Relaxed point defects in Ag2ZnSnSe3S (Cm)

Each is one defect in a periodic cell, named by the atoms that it adds and removes. Nearby atoms may have rearranged, and its site needn't be the most stable one. Unless it was free, the lattice is the bulk crystal's, which may come from another functional.

Zn in place of one Se atom (Ag12S6Se17Sn6Zn7, charge -2), relaxed in r2SCAN+rVV10:
48
Lattice="3.9565 8.0637 -6.2461 3.9867 8.0637 6.2288 7.9432 -8.0637 -0.0173" pbc="T T T"
S 11.726 0.156 -4.708
S 8.314 4.664 -4.688
Zn 7.487 6.787 -4.571
Zn 5.785 8.157 -3.508
Sn 9.819 0.18 -3.199
Zn 10.11 4.339 -3.205
Zn 5.777 0.092 -3.038
Sn 6.129 3.672 -2.995
Se 6.291 -2.03 -1.888
Se 5.871 6.188 -1.897
Se 10.032 -1.986 -1.843
Se 2.061 2.145 -1.772
Se 9.852 2.303 -1.765
Se 6.005 9.925 -1.778
Se 10.076 10.214 -1.752
Se 13.93 6.123 -1.739
Se 10.163 6.219 -1.69
Se 5.405 1.559 -1.141
Ag 4.042 -2.471 -0.771
Ag 7.93 6.268 -0.321
Ag 7.984 -6.088 -0.18
Ag 7.76 1.95 -0.176
Ag 11.921 2.1 -0.112
Ag 8.216 -1.828 0.043
Ag 4.106 5.67 0.008
Ag 8.082 9.951 -0.033
Ag 11.965 10.738 0.018
Ag 7.887 14.208 0.147
Ag 12.007 6.269 0.208
Ag 3.809 1.114 0.987
Se 7.875 4.148 1.387
Se 3.967 7.986 1.416
Se 8.047 -4.015 1.508
S 12.002 4.074 1.451
S 8.191 0.12 1.562
S 4.02 3.712 1.559
S 8.032 8.002 1.613
Se 11.708 8.498 1.567
Se 7.952 12.054 1.559
Sn 5.975 0.121 2.762
Sn 9.988 4.003 2.834
Zn 5.935 4.008 2.943
Zn 13.882 4.059 2.884
Zn 9.983 -0.013 2.957
Sn 6.006 8.164 2.951
Sn 2.115 4.008 3.086
Se 9.925 1.991 4.415
Se 5.777 6.042 4.397

Zn in place of one Se atom (Ag12S6Se17Sn6Zn7, charge -4), relaxed in r2SCAN+rVV10:
48
Lattice="3.9565 8.0637 -6.2461 3.9867 8.0637 6.2288 7.9432 -8.0637 -0.0173" pbc="T T T"
S 3.988 8.096 -4.658
S 8.011 3.974 -4.368
Zn 5.775 8.191 -3.202
Sn 9.945 -0.047 -3.148
Zn 10.038 4.032 -3.092
Sn 9.742 8.096 -3.064
Sn 5.725 3.957 -2.892
Zn 8.973 2.134 -2.013
Se 9.993 -2.321 -1.872
Se 14.038 6.196 -1.904
Se 2.277 1.957 -1.814
Se 5.981 -2.064 -1.709
Se 5.745 10.181 -1.691
Se 9.922 10.224 -1.669
Se 9.867 6.006 -1.642
Se 5.886 6.415 -1.603
Se 6.747 1.4 -1.43
Ag 11.136 2.792 -0.874
Ag 8.153 -6.263 -0.248
Ag 4.392 2.164 -0.232
Ag 12.07 5.551 -0.204
Ag 8.17 14.366 -0.156
Ag 8.094 -1.933 -0.107
Ag 7.835 9.918 -0.028
Ag 3.846 6.141 0.143
Ag 7.861 6.437 0.055
Ag 11.87 10.163 0.219
Ag 4.061 -2.213 0.255
Ag 8.771 1.771 0.555
Se 11.075 0.482 0.859
Se 12.031 7.759 1.291
Se 7.831 12.202 1.304
Se 7.946 -4.087 1.477
Se 7.923 4.079 1.488
Se 3.817 0.14 1.558
S 11.943 3.82 1.597
S 4.143 4.077 1.575
S 8.327 8.188 1.747
S 7.692 -0.229 1.763
Sn 5.954 7.952 2.668
Zn 9.76 0.076 2.843
Sn 2.1 4.081 2.946
Zn 6.004 11.912 2.864
Sn 9.986 3.962 3.03
Zn 10.249 7.918 2.957
Zn 6 4.107 3.075
Se 9.874 1.903 4.541
Se 6.253 5.998 4.535

Zn in place of one Se atom (Ag12S6Se17Sn6Zn7, charge -1, atomic moments summing to 0.7 μB), loosely relaxed in r2SCAN+rVV10:
48
Lattice="3.9565 8.0637 -6.2461 3.9867 8.0637 6.2288 7.9432 -8.0637 -0.0173" pbc="T T T"
S 11.74 0.154 -4.719
S 8.099 4.532 -4.574
Zn 7.445 6.784 -4.619
Zn 5.781 8.172 -3.512
Sn 9.836 0.163 -3.207
Zn 10.045 4.309 -3.213
Zn 5.823 0.089 -3.072
Sn 5.939 3.848 -2.978
Se 6.215 -2.002 -1.803
Se 10.035 -1.998 -1.849
Se 9.892 2.286 -1.778
Se 5.852 6.221 -1.825
Se 10.111 6.253 -1.781
Se 6.012 9.931 -1.786
Se 10.087 10.202 -1.798
Se 2.133 2.134 -1.736
Se 13.916 6.106 -1.737
Se 5.566 1.715 -1.266
Ag 3.999 -2.655 -0.708
Ag 7.964 6.291 -0.289
Ag 8.026 -6.088 -0.188
Ag 7.864 1.983 -0.122
Ag 11.936 2.114 -0.096
Ag 8.114 9.903 -0.08
Ag 8.224 -1.836 0.03
Ag 11.959 10.627 0.026
Ag 4.051 5.711 0.066
Ag 11.947 6.203 0.138
Ag 7.904 14.245 0.112
Ag 3.89 1.151 1.003
Se 7.891 4.179 1.407
Se 3.997 8.011 1.443
Se 7.986 -4.011 1.493
S 8.264 0.119 1.54
S 3.996 3.714 1.55
S 11.998 4.075 1.49
Se 11.727 8.418 1.549
Se 7.934 12.049 1.502
S 8.05 8.025 1.621
Sn 6.036 0.153 2.674
Zn 5.921 4.015 2.926
Sn 9.986 4.025 2.881
Zn 13.878 4.045 2.911
Zn 10.02 -0.011 2.987
Sn 6.034 8.161 2.974
Sn 2.07 4.009 3.064
Se 9.941 1.998 4.442
Se 5.787 6.029 4.4

Zn in place of one Ag atom (Ag11S6Se18Sn6Zn7, charge +1), relaxed in r2SCAN+rVV10:
48
Lattice="3.9565 8.0637 -6.2461 3.9867 8.0637 6.2288 7.9432 -8.0637 -0.0173" pbc="T T T"
S 11.96 0.135 -4.786
S 7.99 4.027 -4.623
Sn 9.949 0.045 -3.273
Zn 9.897 4.008 -3.292
Zn 5.946 8.086 -3.329
Sn 5.997 4.041 -3.203
Se 10.021 -2.018 -1.771
Se 9.975 2.093 -1.765
Se 9.96 5.937 -1.758
Se 13.915 6.053 -1.765
Se 5.988 6.163 -1.783
Se 5.99 9.979 -1.76
Se 6.016 -1.934 -1.705
Se 6.007 1.956 -1.73
Se 9.966 10.139 -1.749
Se 1.959 2.072 -1.602
Zn 7.974 -6.105 -0.062
Ag 4.021 -2.171 -0.021
Ag 8.048 -1.847 -0.026
Ag 8.008 1.86 -0.008
Ag 4.059 2.159 -0.004
Ag 11.972 2.171 -0.04
Ag 4.06 5.933 -0.004
Ag 11.952 5.853 -0.023
Ag 7.974 6.204 -0.012
Ag 7.997 9.92 -0.022
Ag 11.928 10.203 -0.012
Ag 7.962 14.218 0.01
Se 7.947 -4.091 1.401
Se 3.987 -0.006 1.486
Se 11.893 0.027 1.515
Se 7.976 4.021 1.533
Se 11.865 8.032 1.47
Se 7.896 12.07 1.539
S 4.077 4.047 1.616
S 8.052 -0.002 1.664
S 12.007 4.003 1.66
S 7.982 8.077 1.673
Sn 6.024 -0.023 3.04
Zn 9.955 -0.043 3.023
Sn 2.081 3.984 3.009
Zn 5.976 4.018 2.99
Zn 13.887 4.051 3.032
Zn 9.913 8.069 2.999
Sn 10.021 4.043 3.071
Sn 5.982 8.035 3.074
Se 5.986 5.952 4.53
Se 10.032 1.928 4.608

Sn in place of one S atom (Ag12S5Se18Sn7Zn6, charge -2), relaxed in r2SCAN+rVV10:
48
Lattice="3.9565 8.0637 -6.2461 3.9867 8.0637 6.2288 7.9432 -8.0637 -0.0173" pbc="T T T"
Sn 4.268 8.068 -5.109
S 7.934 4.032 -4.557
Sn 10.105 0.044 -3.331
Zn 9.806 3.992 -3.183
Zn 5.943 8.001 -3.163
Sn 5.986 4.053 -3.072
Se 5.946 -1.985 -1.772
Se 10.03 10.209 -1.776
Se 9.885 -2.015 -1.715
Se 5.992 1.904 -1.672
Se 9.863 2.068 -1.701
Se 2.136 2.181 -1.744
Se 10.018 5.962 -1.714
Se 13.941 6.079 -1.71
Se 6.068 6.131 -1.577
Se 6.016 9.929 -1.64
Ag 7.937 -5.857 -0.336
Ag 8.107 13.838 -0.279
Ag 11.908 2.181 -0.078
Ag 8.07 10.129 -0.058
Ag 7.911 -1.985 -0.029
Ag 3.956 5.931 -0.049
Ag 4.088 -2.123 0.085
Ag 7.975 1.76 0.082
Ag 4.05 2.095 0.091
Ag 11.981 5.94 0.051
Ag 8.13 6.32 0.055
Ag 11.916 10.165 0.076
Se 7.907 4.052 1.377
Se 7.725 -4.089 1.506
Se 11.881 0.023 1.487
S 8.09 -0.129 1.646
Se 4.038 -0.014 1.635
S 11.981 4.006 1.639
S 4.074 4.064 1.604
Se 11.827 8.05 1.578
S 8.038 8.216 1.617
Se 7.901 12.143 1.62
Zn 5.97 4.022 2.891
Zn 9.99 -0.07 3.011
Sn 1.979 3.954 3.009
Sn 9.917 4.011 2.957
Zn 13.83 4.141 3.028
Sn 6.017 8.102 3.029
Zn 9.888 8.069 3.007
Sn 6.115 -0.008 3.073
Se 9.842 1.94 4.435
Se 6.19 5.918 4.421

Sn in place of one S atom (Ag12S5Se18Sn7Zn6, charge -1, atomic moments summing to 0.7 μB), relaxed in r2SCAN+rVV10:
48
Lattice="3.9565 8.0637 -6.2461 3.9867 8.0637 6.2288 7.9432 -8.0637 -0.0173" pbc="T T T"
S 7.917 4.067 -4.595
Sn 4.335 8.534 -4.596
Zn 9.782 3.773 -3.221
Sn 9.924 -0.025 -3.144
Sn 5.972 4.205 -3.133
Zn 6.231 8.286 -2.891
Se 2.217 2.107 -1.865
Se 5.936 2.039 -1.765
Se 10.091 5.803 -1.817
Se 9.933 10.079 -1.811
Se 6.039 -1.945 -1.716
Se 13.893 6.25 -1.7
Se 9.813 -2.134 -1.632
Se 9.696 2.005 -1.551
Se 6.045 6.215 -1.573
Se 6.294 10.23 -1.459
Ag 11.944 2.193 -0.305
Ag 8.056 14.768 -0.293
Ag 8.209 6.267 -0.062
Ag 4.054 -2.121 -0.015
Ag 3.926 5.935 -0.002
Ag 4.065 2.064 0.101
Ag 11.979 5.853 0.069
Ag 11.75 10.18 0.083
Ag 7.89 -2.532 0.2
Ag 7.73 1.754 0.212
Ag 8.265 10.335 0.34
Se 11.908 0.086 1.437
Se 7.946 4.084 1.408
Se 7.665 -4.851 1.462
S 8.054 -0.33 1.496
Se 7.971 12.632 1.501
Se 4.053 -0.057 1.628
S 12.016 3.911 1.612
S 4.114 4.037 1.606
Se 11.809 8.02 1.552
S 8.078 8.148 1.561
Zn 9.935 -0.031 2.905
Zn 5.997 3.975 2.914
Zn 13.922 4.133 2.947
Sn 6.048 8.054 2.93
Sn 9.932 -3.977 2.991
Sn 6.16 -0.128 3.038
Sn 9.982 4.086 2.954
Zn 9.902 8.094 3.027
Se 9.639 1.981 4.329
Se 6.106 5.956 4.401
Ag 11.873 1.439 5.396

Sn in place of one Se atom (Ag12S6Se17Sn7Zn6, charge -2), loosely relaxed in r2SCAN+rVV10:
48
Lattice="3.9565 8.0637 -6.2461 3.9867 8.0637 6.2288 7.9432 -8.0637 -0.0173" pbc="T T T"
S 8.17 3.973 -4.554
S 3.956 8.047 -4.562
Zn 6.012 8.151 -3.366
Sn 9.899 0.007 -3.197
Sn 6.084 4.05 -3.183
Zn 10.023 4.058 -3.164
Sn 6 12.091 -3.073
Se 9.928 -2.143 -1.778
Se 6.032 -1.972 -1.751
Se 1.885 2.125 -1.821
Se 6.005 6.224 -1.765
Se 9.949 2.079 -1.692
Se 10.043 6.01 -1.724
Se 13.926 6.16 -1.668
Se 5.929 9.963 -1.662
Se 10.009 10.069 -1.744
Se 5.85 1.988 -1.599
Ag 4.047 5.638 -0.162
Ag 12.027 10.389 -0.154
Ag 3.789 2.536 -0.086
Ag 8.014 6.166 -0.07
Ag 8.015 9.908 -0.058
Ag 4.124 -2.395 -0.042
Ag 8.021 -1.826 0.024
Ag 7.942 1.811 -0.01
Ag 8.019 14.236 0.013
Ag 7.962 -6.201 0.05
Ag 11.903 1.975 0.073
Ag 11.937 6.113 0.091
Sn 3.83 0.048 0.995
Se 7.986 -4.02 1.546
Se 7.923 4.024 1.494
S 12.042 4.033 1.468
Se 3.994 7.864 1.496
Se 11.806 8.256 1.544
Se 7.967 12.062 1.493
S 8.039 8.041 1.639
S 8.112 0.001 1.691
S 4.062 4.086 1.772
Sn 5.882 -0.042 2.85
Zn 13.909 4.041 2.854
Sn 10.061 4.051 2.93
Zn 10.003 -0.025 2.99
Sn 6.035 8.003 3.046
Zn 6.021 3.946 3.054
Zn 9.866 8.122 3.079
Se 10.053 1.973 4.436
Se 6.035 5.906 4.533

Sn in place of one Se atom (Ag12S6Se17Sn7Zn6, charge -1, atomic moments summing to 0.6 μB), loosely relaxed in r2SCAN+rVV10:
48
Lattice="3.9565 8.0637 -6.2461 3.9867 8.0637 6.2288 7.9432 -8.0637 -0.0173" pbc="T T T"
S 8.1 4.176 -4.534
S 3.966 8.046 -4.537
Zn 5.993 8.072 -3.289
Sn 9.907 0.021 -3.194
Sn 6.047 4.065 -3.188
Zn 10.01 4.097 -3.169
Sn 5.992 12.054 -3.101
Se 9.966 -2.108 -1.769
Se 6.088 -1.97 -1.776
Se 1.849 2.091 -1.831
Se 5.957 1.993 -1.698
Se 9.95 2.103 -1.722
Se 10.065 6.032 -1.705
Se 5.932 6.137 -1.71
Se 13.949 6.113 -1.706
Se 5.924 9.963 -1.656
Se 10.085 10.095 -1.709
Ag 4.044 -2.371 -0.218
Ag 3.853 2.432 -0.215
Ag 8.011 6.19 -0.1
Ag 8.043 9.892 -0.1
Ag 8.064 -1.805 0.025
Ag 7.979 1.829 0.004
Ag 4.007 5.629 -0.002
Ag 12.061 10.459 -0.015
Ag 7.938 -6.201 0.079
Ag 11.897 2.029 0.069
Ag 11.991 6.068 0.078
Ag 7.973 14.237 0.052
Sn 3.801 0.02 1.064
Se 7.979 -4.007 1.532
S 12.015 4.041 1.52
Se 7.943 4.052 1.491
Se 3.978 7.9 1.489
Se 11.852 8.238 1.508
Se 7.979 12.039 1.501
S 8.037 8.047 1.62
S 8.109 0.016 1.692
S 4.046 3.893 1.75
Sn 5.901 -0.007 2.891
Zn 13.906 4.052 2.894
Zn 9.989 -0.027 3.001
Zn 6.027 3.93 3.036
Sn 10.04 4.028 2.965
Sn 6.03 8.018 3.003
Zn 9.902 8.096 3.017
Se 10.02 1.966 4.47
Se 5.931 5.933 4.47

Sn in place of one Ag atom (Ag11S6Se18Sn7Zn6, charge +3), loosely relaxed in r2SCAN+rVV10:
48
Lattice="3.9565 8.0637 -6.2461 3.9867 8.0637 6.2288 7.9432 -8.0637 -0.0173" pbc="T T T"
S 4.025 8.164 -4.736
S 7.95 4.047 -4.631
Zn 6.068 8.066 -3.29
Sn 9.854 0.054 -3.221
Sn 5.967 4.045 -3.201
Zn 9.768 4.032 -3.237
Se 10.059 -2.014 -1.758
Se 5.993 1.943 -1.752
Se 9.958 2.113 -1.757
Se 5.957 6.156 -1.776
Se 5.993 9.959 -1.752
Se 9.981 10.139 -1.764
Se 6.009 -1.925 -1.688
Se 9.983 5.942 -1.741
Se 13.898 6.049 -1.741
Se 2.106 2.06 -1.615
Sn 7.977 -6.066 -0.099
Ag 8.071 -1.78 -0.07
Ag 11.968 2.199 -0.079
Ag 7.96 6.214 -0.06
Ag 4.006 -2.182 -0.043
Ag 7.978 1.849 -0.02
Ag 11.948 5.788 0.002
Ag 4.071 5.992 0.038
Ag 8.017 9.897 -0.045
Ag 7.955 14.199 0.014
Ag 4.175 2.167 0.084
Ag 11.822 10.176 0.076
Se 7.945 -4.01 1.442
Se 4.02 -0.033 1.468
Se 11.889 0.089 1.519
Se 7.967 4.031 1.483
Se 11.845 7.982 1.461
Se 7.891 12.046 1.51
S 4.109 4.087 1.618
S 7.993 8.061 1.643
S 8.056 0.003 1.657
S 12.008 3.956 1.685
Zn 9.956 -0.131 2.977
Sn 6.035 -0.034 3.044
Zn 6.017 4.012 2.983
Sn 9.991 4.125 3.012
Zn 13.906 4.131 2.982
Sn 5.997 7.946 3.014
Zn 9.896 8.054 2.991
Sn 2.174 3.975 3.067
Se 5.972 5.931 4.54
Se 9.896 1.934 4.6

Sn in place of one Ag atom (Ag11S6Se18Sn7Zn6, charge +1), loosely relaxed in r2SCAN+rVV10:
48
Lattice="3.9565 8.0637 -6.2461 3.9867 8.0637 6.2288 7.9432 -8.0637 -0.0173" pbc="T T T"
S 7.979 4.032 -4.613
S 3.952 7.878 -4.248
Zn 9.867 3.975 -3.277
Sn 5.98 4.04 -3.197
Zn 5.975 8.007 -3.069
Sn 9.841 -0.022 -2.996
Se 2.246 2.197 -2.025
Se 10.049 5.955 -1.823
Se 13.928 6.107 -1.778
Se 5.918 -1.908 -1.737
Se 5.995 1.945 -1.735
Se 9.929 2.135 -1.665
Se 6.019 10.017 -1.669
Se 9.989 10.167 -1.741
Se 9.847 -2.169 -1.632
Se 6.049 6.045 -1.624
Sn 8.233 -6.491 -0.147
Ag 8.157 6.121 -0.055
Ag 8.004 14.496 -0.065
Ag 3.969 -2.154 0.015
Ag 7.823 -1.96 0.046
Ag 7.95 1.868 0.039
Ag 3.987 2.098 -0.009
Ag 11.964 2.171 -0.024
Ag 3.987 5.871 -0.032
Ag 11.976 5.971 -0.023
Ag 8.043 10.024 0.032
Ag 11.976 10.204 -0.006
Se 11.88 -0.002 1.442
Se 7.996 12.245 1.392
Se 7.928 -4.177 1.468
Se 7.913 4.038 1.524
S 8.073 8.044 1.521
Se 11.919 8.077 1.541
Se 3.891 -0.007 1.558
S 8 -0.032 1.614
S 4.051 4.008 1.628
S 11.973 4.068 1.581
Zn 13.943 4.224 2.805
Zn 9.925 -0.035 2.942
Sn 6.059 8.059 2.879
Sn 5.997 0.021 3.027
Zn 5.944 4.055 3.012
Sn 9.99 4.106 2.997
Zn 9.91 8.094 2.964
Sn 2.077 3.988 3.053
Se 9.986 1.974 4.469
Se 5.996 6.069 4.473

Sn in place of one Ag atom (Ag11S6Se18Sn7Zn6, charge +2, atomic moments summing to 0.7 μB), relaxed in r2SCAN+rVV10:
48
Lattice="3.9565 8.0637 -6.2461 3.9867 8.0637 6.2288 7.9432 -8.0637 -0.0173" pbc="T T T"
S 7.975 4.045 -4.614
S 4.012 8.039 -4.546
Sn 9.873 0.007 -3.158
Sn 5.977 4.031 -3.202
Zn 9.818 4.029 -3.224
Zn 6.024 8.049 -3.23
Se 2.18 2.087 -1.766
Se 9.976 10.145 -1.755
Se 10.022 -2.082 -1.72
Se 5.981 -1.93 -1.72
Se 6.014 1.94 -1.746
Se 9.947 2.099 -1.735
Se 9.988 5.962 -1.74
Se 5.96 6.117 -1.74
Se 13.936 6.101 -1.736
Se 6.007 9.985 -1.73
Sn 8.004 -6.141 -0.087
Ag 8.017 -1.818 -0.078
Ag 11.968 2.209 -0.084
Ag 7.978 6.206 -0.075
Ag 3.999 -2.183 -0.036
Ag 7.985 1.855 0.006
Ag 11.968 5.818 -0.022
Ag 8.02 9.91 -0.027
Ag 7.991 14.259 0.007
Ag 4.132 2.134 0.059
Ag 4.055 5.97 0.056
Ag 11.873 10.184 0.062
Se 7.934 -3.965 1.522
Se 3.979 -0.038 1.501
Se 11.894 0.08 1.494
Se 7.92 4.049 1.47
Se 11.881 7.998 1.48
Se 7.922 12.079 1.478
S 8.036 -0.015 1.637
S 4.074 4.049 1.623
S 8.025 8.044 1.611
S 11.997 3.988 1.651
Zn 13.916 4.111 2.942
Zn 9.945 -0.077 2.963
Sn 6.027 -0.016 3.039
Zn 5.978 4.018 2.989
Sn 9.967 4.116 2.976
Sn 6.022 7.984 2.978
Zn 9.913 8.066 2.981
Sn 2.136 4.006 3.083
Se 9.852 1.966 4.483
Se 5.982 5.966 4.512

Sn in place of one Zn atom (Ag12S6Se18Sn7Zn5, charge +2), relaxed in r2SCAN+rVV10:
48
Lattice="3.9565 8.0637 -6.2461 3.9867 8.0637 6.2288 7.9432 -8.0637 -0.0173" pbc="T T T"
S 8.008 4.048 -4.616
S 3.964 8.069 -4.65
Sn 5.989 3.924 -3.274
Zn 9.917 4.038 -3.268
Sn 9.862 -0.005 -3.16
Sn 5.964 8.056 -3.225
Se 9.991 2.102 -1.76
Se 9.95 10.165 -1.75
Se 10 -2.106 -1.75
Se 6.026 -1.944 -1.728
Se 6.035 1.923 -1.717
Se 2.01 2.085 -1.745
Se 6.009 6.017 -1.667
Se 9.939 5.967 -1.746
Se 13.905 6.147 -1.746
Se 5.988 10.1 -1.663
Ag 7.985 -6.157 -0.063
Ag 4.027 -2.232 -0.083
Ag 4.01 2.189 -0.086
Ag 7.991 14.245 -0.075
Ag 8.033 -1.887 -0.033
Ag 8.055 1.866 -0.015
Ag 11.886 2.159 0.032
Ag 3.975 5.887 0.047
Ag 11.926 5.907 -0.028
Ag 8.062 6.186 0.05
Ag 8.054 9.948 0.024
Ag 11.947 10.245 -0.033
Se 4.038 -0.01 1.435
Se 7.922 -4.039 1.483
Se 11.909 -0.009 1.485
Se 7.933 4.015 1.498
Se 11.877 8.077 1.473
Se 7.904 12.13 1.485
S 8.048 -0.013 1.608
S 4.06 3.984 1.633
S 11.979 4.052 1.62
S 8.016 8.078 1.639
Sn 9.983 -3.932 2.959
Zn 9.954 0.023 2.974
Zn 5.979 4.041 2.978
Sn 9.983 4.031 3.033
Zn 13.873 4.017 2.963
Zn 9.913 8.041 2.987
Sn 6.013 8.06 3.03
Sn 6.123 0.002 3.084
Se 9.957 1.945 4.499
Se 6.005 5.976 4.487
